Relaxed point defects in SnSiO3 (P2/c)

Each is one defect in a periodic cell, named by the atoms that it adds and removes. Nearby atoms may have rearranged, and its site needn't be the most stable one. Unless it was free, the lattice is the bulk crystal's, which may come from another functional.

One O vacancy (O71Si24Sn24, charge +2), loosely relaxed in r2SCAN:
119
Lattice="6.6845 0 -11.2013 11.4915 -6.9651 -0.0916 -11.4915 -6.9651 0.0916" pbc="T T T"
O 6.723 -13.84 -11.164
O 8.72 -1.653 -10.875
O 10.949 -10.052 -10.788
O 8.639 -8.71 -10.839
O 10.989 -3.032 -10.827
Si 3.475 -11.717 -10.659
Si 3.418 -4.704 -10.613
Si -3.873 -7.707 -10.055
Si 7.616 -7.659 -10.109
O 14.203 -6.013 -10.074
Sn 14.962 -8.24 -10.043
Sn 3.354 -8.039 -10.027
O 12.84 -8.388 -9.864
O 1.257 -8.188 -9.862
O 2.581 -5.961 -9.95
O 4.126 -10.75 -9.49
Si 11.825 -9.597 -9.485
Si 0.381 -9.502 -9.454
Sn 6.402 -10.661 -9.417
Sn 12.18 -6.122 -9.359
O 3.895 -3.688 -9.445
O 8.356 -6.499 -9.291
Sn 7.03 -3.858 -9.173
O 6.646 -8.568 -9.107
Sn 0.615 -6.034 -9.092
O 6.827 -1.575 -9.015
O 1.262 -10.712 -8.833
O 1.116 -3.914 -8.752
O 10.743 -9.005 -8.42
O -0.679 -8.896 -8.384
Sn -2.608 -6.133 -8.279
O 9.106 -11.116 -7.998
O 8.863 -3.75 -7.995
O 3.173 -8.496 -7.805
O 3.247 -1.577 -7.731
Sn 2.992 -10.705 -7.529
O 13.073 -6.439 -7.531
Sn 9.339 -6.183 -7.509
Sn 3.075 -3.755 -7.482
Si 9.719 -9.742 -7.375
O 6.066 -10.635 -7.337
Si -1.768 -9.47 -7.327
O 1.496 -6.441 -7.335
O 6.078 -3.77 -7.282
O 8.627 -8.588 -7.038
O -2.652 -8.11 -7.012
O -4.215 -6.023 -6.922
Sn 6.569 -8.276 -6.779
Si 13.852 -7.614 -6.775
Si 2.356 -7.62 -6.667
O 7.358 -6.065 -6.719
Sn -4.78 -8.231 -6.555
Si 6.579 -11.714 -6.235
Si 6.587 -4.768 -6.101
O -0.948 -9.939 -6
O -0.876 -3.137 -5.967
O 1.409 -8.716 -5.902
O 1.381 -1.733 -5.938
O 3.36 -6.971 -5.586
O 3.322 -0.006 -5.553
O 5.333 -12.282 -5.37
O 7.613 -10.927 -5.25
O 5.324 -5.272 -5.214
O 7.599 -3.881 -5.158
Si 0.121 -9.174 -5.02
Si 0.118 -2.228 -5.035
O 10.824 -7.891 -4.55
Si 4.334 -6.336 -4.454
Sn 11.616 -5.702 -4.48
Si -7.126 -6.322 -4.413
O -0.587 -7.881 -4.335
Sn 0.129 -5.676 -4.318
O -1.992 -5.594 -4.274
O 9.509 -5.551 -4.32
O 0.57 -10.235 -3.878
Si 8.507 -4.358 -3.873
Sn 8.827 -7.851 -3.766
Si -2.993 -4.392 -3.842
O 0.603 -3.195 -3.823
Sn -2.64 -7.814 -3.693
O -6.298 -7.487 -3.702
O 5.108 -7.521 -3.713
Sn 3.665 -3.208 -3.651
Sn 3.715 -10.101 -3.65
O 3.571 -12.334 -3.415
O 3.478 -5.404 -3.394
O -2.205 -3.131 -3.182
O -2.19 -10.067 -3.125
O -4.071 -5.021 -2.777
O 7.442 -5.01 -2.813
O 5.563 -10.085 -2.461
O 5.553 -3.122 -2.436
O -0.099 -12.331 -2.17
O -0.208 -5.338 -2.141
Sn -0.325 -10.124 -1.959
O 9.802 -7.523 -1.955
Sn -5.435 -7.871 -1.878
Sn 6.037 -7.846 -1.9
Sn -0.359 -3.142 -1.929
O -1.844 -7.452 -1.84
Si 6.36 -4.364 -1.768
O 2.777 -10.205 -1.727
Si -5.124 -4.364 -1.708
O 2.749 -3.221 -1.73
O 5.37 -5.569 -1.323
O -7.476 -7.875 -1.16
O 3.993 -7.898 -1.151
Si 10.529 -6.304 -1.232
Sn -8.201 -5.678 -1.166
Sn 3.256 -5.73 -1.183
O -6.106 -5.553 -1.2
Si -1.024 -6.307 -1.089
Si 3.282 -2.203 -0.6
Si 3.226 -9.197 -0.533
O -1.971 -12.242 -0.37
O -4.231 -10.835 -0.382
O -4.219 -3.861 -0.432
O -1.994 -5.314 -0.209
O 0.014 -6.991 -0.057

One O vacancy (O71Si24Sn24, charge +1, atomic moments summing to 0.7 μB), loosely relaxed in r2SCAN:
119
Lattice="6.6845 0 -11.2013 11.4915 -6.9651 -0.0916 -11.4915 -6.9651 0.0916" pbc="T T T"
O 6.742 -13.818 -11.118
O 10.968 -10.04 -10.791
O 8.652 -8.706 -10.845
O 10.966 -3.035 -10.793
O 8.708 -1.636 -10.836
Si 3.485 -11.707 -10.645
Si 3.457 -4.713 -10.635
Sn 14.948 -8.211 -10.054
Si 7.64 -7.642 -10.112
O 14.199 -6.011 -10.081
Sn 3.392 -8.107 -10.015
Si -3.811 -7.611 -9.955
O 2.659 -5.985 -9.974
O 12.831 -8.351 -9.881
O 1.287 -8.251 -9.832
O 4.088 -10.737 -9.476
Si 11.83 -9.562 -9.483
O 3.918 -3.69 -9.466
Si 0.355 -9.514 -9.409
Sn 6.62 -10.672 -9.32
O 8.391 -6.477 -9.315
Sn 12.178 -6.076 -9.35
Sn 0.645 -6.029 -9.189
Sn 7.043 -3.827 -9.226
O 6.706 -8.552 -9.085
O 6.825 -1.571 -8.997
O 1.215 -10.738 -8.782
O 1.144 -3.852 -8.736
O 10.721 -8.96 -8.45
O -0.729 -8.906 -8.35
O 8.884 -10.931 -8.116
Sn -2.472 -6.145 -8.076
O 8.892 -3.842 -8.034
O 3.195 -8.501 -7.79
O 3.236 -1.567 -7.748
Sn 3.034 -10.712 -7.551
O 13.075 -6.427 -7.527
Sn 9.356 -6.156 -7.519
Sn 3.044 -3.758 -7.518
Si 9.649 -9.667 -7.428
O 1.511 -6.44 -7.396
O 6.04 -10.652 -7.309
Si -1.798 -9.551 -7.296
O 6.121 -3.755 -7.305
O 8.626 -8.474 -7.016
O -2.777 -8.313 -6.895
O -4.226 -6.037 -6.87
Sn 6.553 -8.23 -6.786
Si 13.842 -7.616 -6.784
Si 2.35 -7.606 -6.688
O 7.352 -6.063 -6.738
Sn -4.896 -8.273 -6.63
Si 6.561 -11.727 -6.206
Si 6.593 -4.762 -6.118
O -0.913 -10.026 -6.005
O -0.935 -3.129 -6.036
O 1.35 -1.742 -5.979
O 1.396 -8.698 -5.919
O 3.338 -6.949 -5.588
O 3.302 -0.029 -5.538
O 5.312 -12.276 -5.326
O 7.602 -10.919 -5.238
O 5.316 -5.259 -5.243
O 7.611 -3.903 -5.159
Si 0.082 -2.251 -5.089
Si 0.12 -9.194 -5.038
O 10.814 -7.917 -4.56
Si 4.327 -6.315 -4.469
Sn 11.611 -5.725 -4.467
O -0.628 -7.905 -4.386
Si -7.15 -6.335 -4.394
Sn 0.118 -5.706 -4.37
O -1.993 -5.594 -4.292
O 9.506 -5.576 -4.298
O 0.593 -10.221 -3.874
Si 8.506 -4.375 -3.866
O 0.574 -3.238 -3.896
Si -2.988 -4.394 -3.847
Sn 3.701 -10.128 -3.652
Sn 8.831 -7.856 -3.732
Sn -2.673 -7.832 -3.696
O -6.333 -7.494 -3.662
O 5.107 -7.496 -3.724
Sn 3.666 -3.176 -3.637
O 3.532 -12.345 -3.406
O 3.483 -5.379 -3.401
O -2.196 -3.14 -3.181
O -2.184 -10.088 -3.126
O -4.059 -5.028 -2.779
O 7.43 -5.016 -2.812
O 5.569 -10.087 -2.47
O 5.546 -3.122 -2.426
O -0.085 -12.337 -2.153
O -0.166 -5.366 -2.179
Sn -0.319 -10.133 -1.956
Sn -0.32 -3.164 -1.96
Sn 6.034 -7.844 -1.913
O -1.821 -7.457 -1.858
O 9.838 -7.526 -1.935
Sn -5.434 -7.859 -1.849
Si 6.357 -4.363 -1.763
O 2.783 -10.206 -1.722
Si -5.115 -4.367 -1.718
O 2.74 -3.197 -1.71
O 5.366 -5.566 -1.319
O 3.992 -7.893 -1.165
Si 10.557 -6.307 -1.192
Sn 3.257 -5.722 -1.189
O -6.104 -5.558 -1.236
O -7.476 -7.872 -1.121
Si -0.997 -6.311 -1.114
Sn -8.202 -5.685 -1.129
Si 3.26 -2.189 -0.556
Si 3.239 -9.195 -0.535
O -1.967 -12.239 -0.361
O -4.23 -10.842 -0.383
O -4.212 -3.877 -0.438
O -1.95 -5.279 -0.259
O 0.03 -6.99 -0.065

One Si vacancy (O72Si23Sn24, charge -4), loosely relaxed in r2SCAN:
119
Lattice="6.6845 0 -11.2013 11.4915 -6.9651 -0.0916 -11.4915 -6.9651 0.0916" pbc="T T T"
O 6.687 -6.899 -11.199
O 10.859 -10.069 -10.829
O 10.885 -3.211 -10.772
O 8.62 -1.825 -10.839
O 8.699 -8.508 -10.747
Si 3.388 -4.814 -10.691
Si 3.508 -11.792 -10.616
Sn 14.993 -8.335 -10.169
O 12.854 -8.464 -10.108
O 14.266 -6.135 -10.074
Sn 3.401 -8.274 -10.042
Si -3.858 -7.686 -10.006
Si 7.668 -7.458 -10.037
O 2.69 -6.113 -10.013
O 1.335 -8.502 -9.918
Si 11.824 -9.601 -9.584
Sn 12.136 -6.217 -9.497
O 3.823 -3.752 -9.545
O 3.9 -10.754 -9.435
Si 0.317 -9.657 -9.431
O 8.45 -6.268 -9.338
O -3.025 -6.559 -9.246
Sn 0.561 -6.086 -9.242
O 6.612 -1.581 -9.197
Sn 7.004 -10.62 -9.14
Sn 6.808 -3.637 -9.096
O 6.803 -8.377 -8.977
O 1.069 -3.904 -8.801
O 1.102 -10.906 -8.748
O 10.845 -8.827 -8.524
O -0.706 -8.945 -8.381
O 8.851 -10.543 -8.156
O 8.762 -3.662 -7.96
O 3.13 -1.697 -7.919
O 3.141 -8.638 -7.819
O 12.883 -6.628 -7.652
Sn 2.93 -10.821 -7.562
Si 9.716 -9.385 -7.469
O 1.528 -6.518 -7.481
Sn 9.384 -5.821 -7.541
Sn 3.058 -3.832 -7.55
Sn -2.218 -6.212 -7.371
Si -1.815 -9.43 -7.262
O 6.108 -10.429 -7.202
O 5.809 -3.741 -7.202
O 8.79 -8.139 -7.002
Si 13.827 -7.69 -6.918
O -2.633 -8.17 -6.752
O 7.36 -5.875 -6.78
Sn 6.672 -8.047 -6.748
Si 2.354 -7.666 -6.746
O -4.117 -5.731 -6.729
Si 6.664 -11.476 -6.077
Si 6.503 -4.667 -6.079
O -0.919 -2.963 -6.095
O -0.879 -10.02 -6.032
O 14.873 -6.953 -5.971
O 1.459 -1.823 -5.956
O 1.405 -8.693 -5.895
O 3.429 -6.995 -5.75
Sn -6.103 -7.374 -5.45
O 5.459 -12.098 -5.136
O 7.699 -10.642 -5.107
O 5.347 -5.333 -5.14
O 7.539 -3.84 -5.121
Si 0.145 -2.237 -5.087
Si 0.12 -9.205 -5.035
O 11.01 -7.911 -4.452
Si 4.327 -6.452 -4.505
Sn 0.175 -5.672 -4.387
O 9.576 -5.497 -4.399
O -0.598 -7.945 -4.325
O -1.906 -5.467 -4.343
Sn 0.803 -12.504 -4.195
Sn 3.953 -10.774 -4.153
O 0.538 -3.352 -3.966
O 0.659 -10.259 -3.909
O 5.155 -7.675 -3.887
Sn 8.999 -7.539 -3.911
Si 8.556 -4.341 -3.924
Si -2.891 -4.312 -3.798
Sn -2.667 -7.963 -3.654
Sn 3.88 -2.945 -3.677
O -6.655 -7.954 -3.482
O 3.383 -5.71 -3.419
O 2.871 -12.341 -3.268
O -2.201 -10.031 -3.178
O -2.139 -3.133 -3.006
O -3.977 -5.064 -2.817
O 7.548 -5.081 -2.843
O 5.468 -10.281 -2.574
O 5.592 -3.276 -2.388
O -0.121 -5.353 -2.171
O 0.032 -12.222 -2.105
Sn 6.002 -8.078 -2.075
O 9.762 -7.306 -2.008
Sn -0.284 -3.124 -1.991
Sn 0.1 -10.056 -1.831
Sn -5.522 -7.899 -1.764
O -1.793 -7.441 -1.839
Si -5.152 -4.52 -1.833
Si 6.417 -4.531 -1.811
O 2.807 -3.099 -1.833
O 2.347 -10.178 -1.534
O 5.44 -5.771 -1.455
O -6.175 -5.725 -1.519
O 3.948 -8.007 -1.289
Sn 3.305 -5.829 -1.329
Si 10.616 -6.228 -1.212
Si -0.986 -6.279 -1.122
Sn -8.333 -5.693 -1.127
O -7.44 -7.909 -0.844
Si 3.114 -9.188 -0.534
O -4.372 -4.052 -0.467
Si 3.224 -2.266 -0.512
O -4.237 -11.02 -0.39
O -1.988 -5.231 -0.349
O -1.842 -12.2 -0.242
O -11.34 -6.951 -0.026

One Si vacancy (O72Si23Sn24, charge -3, atomic moments summing to 0.8 μB), loosely relaxed in r2SCAN:
119
Lattice="6.6845 0 -11.2013 11.4915 -6.9651 -0.0916 -11.4915 -6.9651 0.0916" pbc="T T T"
O 10.858 -10.083 -10.854
O 8.685 -8.554 -10.792
O 10.887 -3.198 -10.761
O 8.66 -1.757 -10.806
Si 3.379 -4.835 -10.703
Si 3.509 -11.782 -10.613
Sn 14.983 -8.353 -10.22
O 12.844 -8.468 -10.124
Si 7.679 -7.488 -10.063
O 14.27 -6.135 -10.094
Sn 3.412 -8.287 -10.003
Si -3.897 -7.671 -10.005
O 2.658 -6.121 -10.021
O 1.331 -8.493 -9.894
Si 11.822 -9.615 -9.607
O 3.842 -3.783 -9.562
Sn 12.17 -6.218 -9.47
O 3.889 -10.747 -9.425
Si 0.311 -9.65 -9.409
O 8.48 -6.304 -9.373
Sn 7.055 -10.621 -9.167
O -3.163 -6.517 -9.173
Sn 0.564 -6.096 -9.244
Sn 6.799 -3.671 -9.153
O 6.578 -1.615 -9.238
O 6.829 -8.4 -8.984
O 1.078 -3.916 -8.83
O 1.099 -10.896 -8.726
O 10.839 -8.855 -8.539
O -0.725 -8.94 -8.369
O 8.864 -10.601 -8.086
O 8.765 -3.71 -8.003
O 3.127 -1.749 -7.964
O 3.151 -8.616 -7.791
O 12.972 -6.609 -7.631
Sn 9.392 -5.854 -7.579
Sn 3.069 -3.872 -7.587
Sn 2.934 -10.816 -7.542
Si 9.743 -9.413 -7.452
O 1.515 -6.505 -7.469
Si -1.839 -9.472 -7.275
Sn -2.289 -6.275 -7.32
O 6.123 -10.523 -7.245
O 5.83 -3.748 -7.248
O 8.812 -8.164 -6.997
Si 13.912 -7.709 -6.952
O -2.707 -8.24 -6.77
Sn 6.703 -8.056 -6.759
O 7.36 -5.908 -6.806
Si 2.34 -7.652 -6.728
O -4.215 -5.892 -6.506
O 15.074 -6.973 -6.132
Si 6.511 -4.681 -6.122
O -0.836 -2.937 -6.09
Si 6.637 -11.475 -6.041
O -0.9 -10.036 -6.037
O 1.386 -8.693 -5.904
O 1.549 -1.743 -5.88
O 3.377 -6.978 -5.69
Sn -6.031 -7.16 -5.29
O 5.341 -5.323 -5.186
O 7.549 -3.855 -5.167
O 5.418 -12.024 -5.064
O 7.706 -10.628 -5.128
Si 0.091 -9.195 -5.056
Si 0.203 -2.193 -5.067
Si 4.329 -6.414 -4.498
O -0.647 -7.915 -4.391
O 11.032 -7.869 -4.449
Sn 0.159 -5.656 -4.379
O 9.594 -5.471 -4.382
O -1.916 -5.457 -4.329
Sn 0.665 -12.512 -4.242
Sn 3.784 -10.69 -3.99
O 0.616 -10.229 -3.911
O 5.135 -7.636 -3.857
Sn 8.997 -7.541 -3.905
Si 8.547 -4.322 -3.943
O 0.584 -3.307 -3.94
Si -2.892 -4.285 -3.8
Sn -2.677 -7.936 -3.67
Sn 3.813 -3.064 -3.641
O -6.57 -7.945 -3.508
O 3.453 -5.581 -3.401
O 2.843 -12.395 -3.246
O -2.234 -9.988 -3.211
O -2.126 -3.1 -3.032
O 7.534 -5.05 -2.861
O -3.992 -5.031 -2.832
O 5.432 -10.274 -2.537
O 5.567 -3.266 -2.374
O -0.121 -5.346 -2.17
O 0.006 -12.21 -2.126
Sn 6.02 -8.055 -2.064
O 9.746 -7.298 -2.004
Sn -0.278 -3.118 -1.976
O -1.772 -7.456 -1.879
Sn 0.114 -10.05 -1.838
Si -5.167 -4.515 -1.83
Si 6.42 -4.514 -1.803
O 2.763 -3.14 -1.787
Sn -5.475 -7.943 -1.728
O 2.4 -10.139 -1.645
O -6.162 -5.749 -1.526
O 5.46 -5.76 -1.422
O 3.978 -7.983 -1.272
Sn 3.326 -5.816 -1.286
Si 10.604 -6.216 -1.22
Si -0.985 -6.292 -1.135
Sn -8.319 -5.75 -1.116
O -7.436 -7.938 -0.918
Si 3.134 -9.193 -0.574
O -4.374 -4.055 -0.47
Si 3.22 -2.268 -0.504
O -4.22 -10.995 -0.397
O -2.008 -5.271 -0.364
O -1.837 -12.186 -0.236
O -11.342 -6.945 -0.05
O -0.001 -6.923 -0.013

One Sn vacancy (O72Si24Sn23, charge -2), loosely relaxed in r2SCAN:
119
Lattice="6.6845 0 -11.2013 11.4915 -6.9651 -0.0916 -11.4915 -6.9651 0.0916" pbc="T T T"
O 8.611 -1.779 -10.903
O 10.92 -10.058 -10.764
O 8.615 -8.682 -10.807
O 10.944 -3.077 -10.764
Si 3.467 -4.759 -10.662
Si 3.47 -11.704 -10.607
Sn 14.95 -8.197 -10.056
Si 7.605 -7.568 -10.12
O 12.888 -8.435 -10.024
Sn 3.535 -8.33 -9.963
Si -3.802 -7.622 -10.03
O 2.717 -6.046 -10.031
O 14.221 -6.02 -10.031
O 1.384 -8.414 -9.78
O 3.906 -10.627 -9.48
Si 11.87 -9.576 -9.51
O 3.925 -3.727 -9.496
Si 0.345 -9.592 -9.359
O -2.933 -6.476 -9.367
O 8.475 -6.401 -9.423
Sn 0.711 -6.176 -9.276
Sn 12.15 -5.95 -9.274
Sn 7.028 -3.789 -9.217
O 6.527 -8.235 -9.123
O 6.834 -1.549 -9.031
O 1.083 -10.861 -8.715
O 1.156 -3.87 -8.742
O 10.851 -8.879 -8.441
O -0.738 -8.891 -8.343
O 9.013 -10.832 -8.093
O 8.89 -3.816 -8.073
O 3.191 -1.593 -7.765
O 3.336 -8.59 -7.706
Sn 9.327 -6.15 -7.564
Sn -2.135 -5.866 -7.57
Sn 3.014 -3.813 -7.571
Si 9.707 -9.551 -7.467
O 1.652 -6.5 -7.475
O 13.023 -6.47 -7.494
Sn 3.488 -10.774 -7.408
Si -1.821 -9.535 -7.294
O 6.083 -3.709 -7.307
O 5.721 -10.652 -7.161
O 8.659 -8.357 -7.136
Sn 6.496 -8.33 -7.052
O -2.833 -8.384 -6.8
Sn -4.891 -8.12 -6.758
Si 13.839 -7.631 -6.784
O 7.362 -5.988 -6.801
O -4.211 -5.941 -6.835
Si 2.419 -7.66 -6.694
Si 6.479 -11.687 -6.19
Si 6.587 -4.732 -6.153
O -0.906 -10.023 -6.012
O -0.954 -2.982 -6.002
O 1.403 -8.681 -5.915
O 1.391 -1.734 -5.899
O 3.358 -6.984 -5.562
O 3.331 -0.029 -5.572
O 5.329 -5.268 -5.257
O 5.363 -12.35 -5.186
O 7.541 -10.845 -5.246
O 7.577 -3.874 -5.156
Si 0.115 -9.172 -5.056
Si 0.092 -2.189 -5.042
O 10.859 -7.85 -4.475
Si 4.363 -6.336 -4.473
Sn 0.043 -5.68 -4.504
Sn 11.604 -5.683 -4.485
O -0.649 -7.869 -4.437
Si -7.179 -6.377 -4.349
O -2.056 -5.558 -4.323
O 9.504 -5.536 -4.349
O 0.577 -10.16 -3.853
Si -3.047 -4.355 -3.879
Si 8.495 -4.353 -3.896
O 0.55 -3.218 -3.878
Sn 8.789 -7.796 -3.788
Sn -2.693 -7.831 -3.72
O 5.133 -7.508 -3.713
Sn 3.701 -3.207 -3.659
Sn 3.627 -10.184 -3.6
O -6.456 -7.579 -3.582
O 3.47 -12.384 -3.388
O 3.511 -5.403 -3.409
O -2.248 -3.116 -3.196
O -2.21 -10.068 -3.133
O -4.09 -5.024 -2.805
O 7.452 -5.042 -2.835
O 5.511 -10.129 -2.44
O 5.563 -3.166 -2.444
O -0.207 -5.338 -2.281
O -0.15 -12.322 -2.165
O 9.666 -7.431 -1.952
Sn -0.39 -3.178 -1.981
Sn -0.334 -10.121 -1.922
Sn 6.013 -7.891 -1.886
O -1.807 -7.456 -1.893
Sn -5.463 -7.889 -1.804
Si 6.368 -4.412 -1.785
O 2.712 -10.2 -1.682
Si -5.142 -4.403 -1.72
O 2.797 -3.238 -1.738
O -6.118 -5.613 -1.267
O 5.38 -5.615 -1.346
O 3.972 -7.925 -1.153
Si -0.979 -6.292 -1.178
Si 10.501 -6.301 -1.193
Sn 3.263 -5.741 -1.181
O -7.486 -7.901 -1.024
Sn -8.226 -5.741 -1.037
Si 3.183 -9.199 -0.486
O -4.226 -3.923 -0.454
Si 3.237 -2.25 -0.534
O -4.233 -10.894 -0.408
O -1.928 -12.21 -0.266
O -1.931 -5.255 -0.331
O 0.13 -6.911 -0.193
O 0.018 -0.032 -0.048

One Sn vacancy (O72Si24Sn23, charge -1, atomic moments summing to 0.8 μB), relaxed in r2SCAN:
119
Lattice="6.6845 0 -11.2013 11.4915 -6.9651 -0.0916 -11.4915 -6.9651 0.0916" pbc="T T T"
O 8.608 -1.785 -10.895
O 10.924 -10.077 -10.779
O 8.631 -8.682 -10.791
O 10.944 -3.059 -10.789
Si 3.476 -11.698 -10.616
Si 3.439 -4.763 -10.648
Sn 14.95 -8.192 -10.063
Si -3.852 -7.651 -10.07
Si 7.604 -7.58 -10.115
O 12.899 -8.478 -10.005
O 2.642 -6.041 -10.036
O 14.23 -6.018 -10.039
Sn 3.548 -8.339 -9.945
O 1.362 -8.358 -9.769
O 3.918 -10.615 -9.493
Si 11.875 -9.62 -9.519
O 3.923 -3.753 -9.477
Si 0.342 -9.577 -9.387
O -3.012 -6.453 -9.435
O 8.45 -6.393 -9.418
Sn 12.162 -5.947 -9.283
Sn 0.725 -6.169 -9.18
Sn 7.012 -3.813 -9.216
O 6.53 -8.251 -9.117
O 6.809 -1.551 -9.037
O 1.083 -10.847 -8.761
O 1.144 -3.938 -8.759
O -0.73 -8.873 -8.366
O 10.86 -8.944 -8.436
O 9.051 -10.904 -8.027
O 8.851 -3.754 -8.041
O 3.203 -1.596 -7.754
O 3.349 -8.595 -7.696
Sn -2.253 -5.939 -7.67
Sn 9.319 -6.149 -7.57
O 13.025 -6.478 -7.497
Sn 3.049 -3.795 -7.549
Sn 3.529 -10.788 -7.41
Si 9.735 -9.582 -7.436
O 1.674 -6.501 -7.426
Si -1.814 -9.484 -7.312
O 6.063 -3.697 -7.292
O 5.742 -10.666 -7.182
O 8.672 -8.391 -7.158
Sn 6.505 -8.32 -7.048
O -2.775 -8.232 -6.898
Sn -4.896 -8.159 -6.76
Si 13.842 -7.633 -6.779
O 7.355 -5.977 -6.805
O -4.19 -5.945 -6.83
Si 2.439 -7.683 -6.665
Si 6.497 -11.679 -6.186
Si 6.581 -4.728 -6.143
O -0.942 -9.965 -6.009
O -0.938 -2.99 -5.97
O 1.405 -8.697 -5.911
O 1.395 -1.734 -5.886
O 3.346 -0.033 -5.575
O 3.379 -7.016 -5.535
O 5.387 -12.365 -5.206
O 7.545 -10.832 -5.249
O 5.332 -5.277 -5.246
O 7.57 -3.851 -5.16
Si 0.112 -9.159 -5.044
Si 0.105 -2.185 -5.013
O 10.865 -7.844 -4.463
Si 4.375 -6.347 -4.451
Sn 11.604 -5.672 -4.49
O -0.635 -7.85 -4.418
Si -7.163 -6.381 -4.357
Sn 0.078 -5.651 -4.417
O -2.034 -5.533 -4.381
O 9.496 -5.523 -4.37
O 0.561 -10.172 -3.861
Si -3.032 -4.351 -3.886
Si 8.493 -4.342 -3.902
Sn 8.777 -7.791 -3.817
O 0.549 -3.215 -3.842
Sn -2.688 -7.841 -3.711
O 5.152 -7.514 -3.69
Sn 3.699 -3.215 -3.66
Sn 3.658 -10.151 -3.611
O -6.439 -7.58 -3.588
O 3.49 -12.375 -3.406
O 3.515 -5.413 -3.394
O -2.247 -3.111 -3.191
O -2.214 -10.056 -3.138
O -4.076 -5.028 -2.814
O 7.45 -5.033 -2.843
O 5.526 -10.129 -2.449
O 5.555 -3.164 -2.436
O -0.16 -12.328 -2.183
O -0.235 -5.331 -2.248
O 9.627 -7.43 -1.973
Sn -0.422 -3.153 -1.952
Sn -0.331 -10.126 -1.918
Sn 6.032 -7.892 -1.866
O -1.828 -7.459 -1.885
Sn -5.463 -7.891 -1.799
Si 6.37 -4.407 -1.785
O 2.773 -3.218 -1.754
O 2.718 -10.179 -1.701
Si -5.131 -4.404 -1.725
O 5.393 -5.616 -1.337
Si -1 -6.307 -1.154
Si 10.477 -6.306 -1.224
Sn 3.278 -5.748 -1.166
O -6.112 -5.605 -1.249
O 3.984 -7.917 -1.135
Sn -8.231 -5.725 -1.101
O -7.494 -7.884 -1.029
Si 3.228 -2.237 -0.553
Si 3.189 -9.198 -0.488
O -4.216 -3.913 -0.461
O -4.23 -10.881 -0.41
O -1.931 -12.208 -0.284
O -1.954 -5.291 -0.288
O 0.117 -6.941 -0.188
O -0.015 -0.076 -0.094

One interstitial O atom (O73Si24Sn24, charge -2), loosely relaxed in r2SCAN:
121
Lattice="6.6845 0 -11.2013 11.4915 -6.9651 -0.0916 -11.4915 -6.9651 0.0916" pbc="T T T"
O 8.721 -1.64 -10.926
O 10.987 -10.043 -10.762
O 8.622 -8.752 -10.803
O 10.984 -3.054 -10.821
Si 3.43 -11.675 -10.693
Si 3.525 -4.748 -10.633
O 14.161 -6.006 -10.192
Si -3.849 -7.668 -10.06
Si 7.625 -7.63 -10.116
Sn 3.455 -8.197 -9.968
O 2.727 -6.023 -9.992
O 12.818 -8.289 -9.868
O 1.322 -8.316 -9.823
Sn 15.501 -7.789 -9.782
O 3.934 -10.716 -9.488
Si 11.89 -9.539 -9.473
O 4.09 -3.801 -9.461
Si 0.34 -9.537 -9.399
O 8.508 -6.478 -9.417
Sn 12.158 -6.283 -9.423
Sn 6.435 -11.643 -9.188
O -3.207 -6.476 -9.19
Sn 0.691 -6.027 -9.242
Sn 6.933 -3.906 -9.248
O 6.789 -1.735 -9.212
O 6.562 -8.315 -9.113
O 1.238 -3.826 -8.764
O 1.161 -10.759 -8.738
O 5.327 -13.392 -8.552
O 10.776 -8.979 -8.413
O -0.795 -8.926 -8.397
O 8.825 -3.858 -8.062
O 8.987 -10.982 -7.97
O 3.223 -8.549 -7.781
O 3.309 -1.559 -7.675
O 13.159 -6.421 -7.596
Sn 9.331 -6.144 -7.568
Sn 3.164 -3.765 -7.573
Sn 2.947 -10.816 -7.549
Si 9.666 -9.65 -7.411
O 1.592 -6.441 -7.436
Sn -2.09 -6.083 -7.434
O 5.969 -3.864 -7.359
O 6.066 -10.721 -7.259
Si -1.913 -9.525 -7.35
O 8.621 -8.451 -7.083
O -2.899 -8.312 -6.966
Sn 6.49 -8.325 -7.027
Sn -5.129 -7.877 -6.999
Si 13.892 -7.58 -6.773
O 7.355 -6.059 -6.797
Si 2.361 -7.638 -6.716
O -4.077 -5.96 -6.535
Si 6.544 -4.8 -6.176
Si 6.585 -11.653 -6.048
O -1.007 -9.979 -6.043
O 1.344 -8.711 -5.992
O -0.934 -3.021 -5.962
O 1.363 -1.64 -5.937
O 3.308 -13.866 -5.522
O 3.303 -7.04 -5.538
O 5.323 -12.188 -5.167
O 5.315 -5.355 -5.249
O 7.525 -3.908 -5.203
O 7.559 -10.752 -5.09
Si 0.053 -9.155 -5.11
Si 0.106 -2.16 -5.049
O -0.661 -7.828 -4.493
O 10.841 -7.834 -4.498
Si 4.315 -6.377 -4.458
Sn 0.093 -5.654 -4.474
Sn 11.566 -5.65 -4.528
O 9.469 -5.532 -4.366
Si -7.158 -6.297 -4.335
O -2.004 -5.5 -4.3
O 0.501 -10.15 -3.907
Si 8.449 -4.351 -3.936
O 0.612 -3.156 -3.871
Sn -2.703 -7.793 -3.757
Sn 8.79 -7.819 -3.799
Si -2.98 -4.319 -3.78
O 5.057 -7.544 -3.657
Sn 3.674 -3.214 -3.686
Sn 3.726 -10.121 -3.601
O -6.354 -7.489 -3.647
O 3.477 -5.402 -3.416
O 3.5 -12.346 -3.337
O -2.263 -10.055 -3.179
O -2.175 -3.087 -3.104
O 7.416 -5.032 -2.857
O -4.016 -5.022 -2.725
O 5.544 -3.132 -2.494
O 5.585 -10.107 -2.415
O -0.154 -12.305 -2.224
O -0.148 -5.329 -2.249
Sn -0.396 -10.078 -1.977
O 9.685 -7.447 -1.979
O -1.735 -7.472 -1.947
Sn -0.297 -3.153 -1.949
Sn -5.428 -7.854 -1.848
Sn 6.035 -7.86 -1.845
Si 6.341 -4.369 -1.819
O 2.783 -3.204 -1.754
O 2.797 -10.191 -1.688
Si -5.087 -4.379 -1.664
Si 10.507 -6.29 -1.264
O 5.358 -5.561 -1.343
Si -0.94 -6.313 -1.182
Sn 3.249 -5.72 -1.163
O -6.077 -5.587 -1.236
O -7.442 -7.878 -1.122
O 3.985 -7.886 -1.088
Sn -8.187 -5.685 -1.049
Si 3.287 -2.204 -0.585
O -4.237 -10.809 -0.466
Si 3.226 -9.201 -0.471
O -1.964 -12.206 -0.354
O -4.185 -3.903 -0.392
O -1.929 -5.311 -0.345
O 0.144 -6.963 -0.183
O 11.531 -6.959 -0.192
